Relaxed crystal structures

Pb2MnTeO6 (C2/m), relaxed in r2SCAN+U:
{"group": "C2/m", "cell": {"a": 9.857, "b": 5.716, "c": 5.808, "beta": 125.39}, "sites": [["Pb", "4i", 0.2474, 0, 0.736], ["Mn", "2a", 0, 0, 0], ["Te", "2d", 0, 0.5, 0.5], ["O", "4i", 0.2644, 0, 0.2036], ["O", "8j", 0.0368, 0.2603, 0.3046]]}

Pb2MgTeO6 (C2/m), relaxed in r2SCAN+U:
{"group": "C2/m", "cell": {"a": 9.766, "b": 5.648, "c": 5.683, "beta": 125.38}, "sites": [["Pb", "4i", 0.2488, 0, 0.7435], ["Mg", "2a", 0, 0, 0], ["Te", "2d", 0, 0.5, 0.5], ["O", "4i", 0.2604, 0, 0.2174], ["O", "8j", 0.0241, 0.2588, 0.286]]}
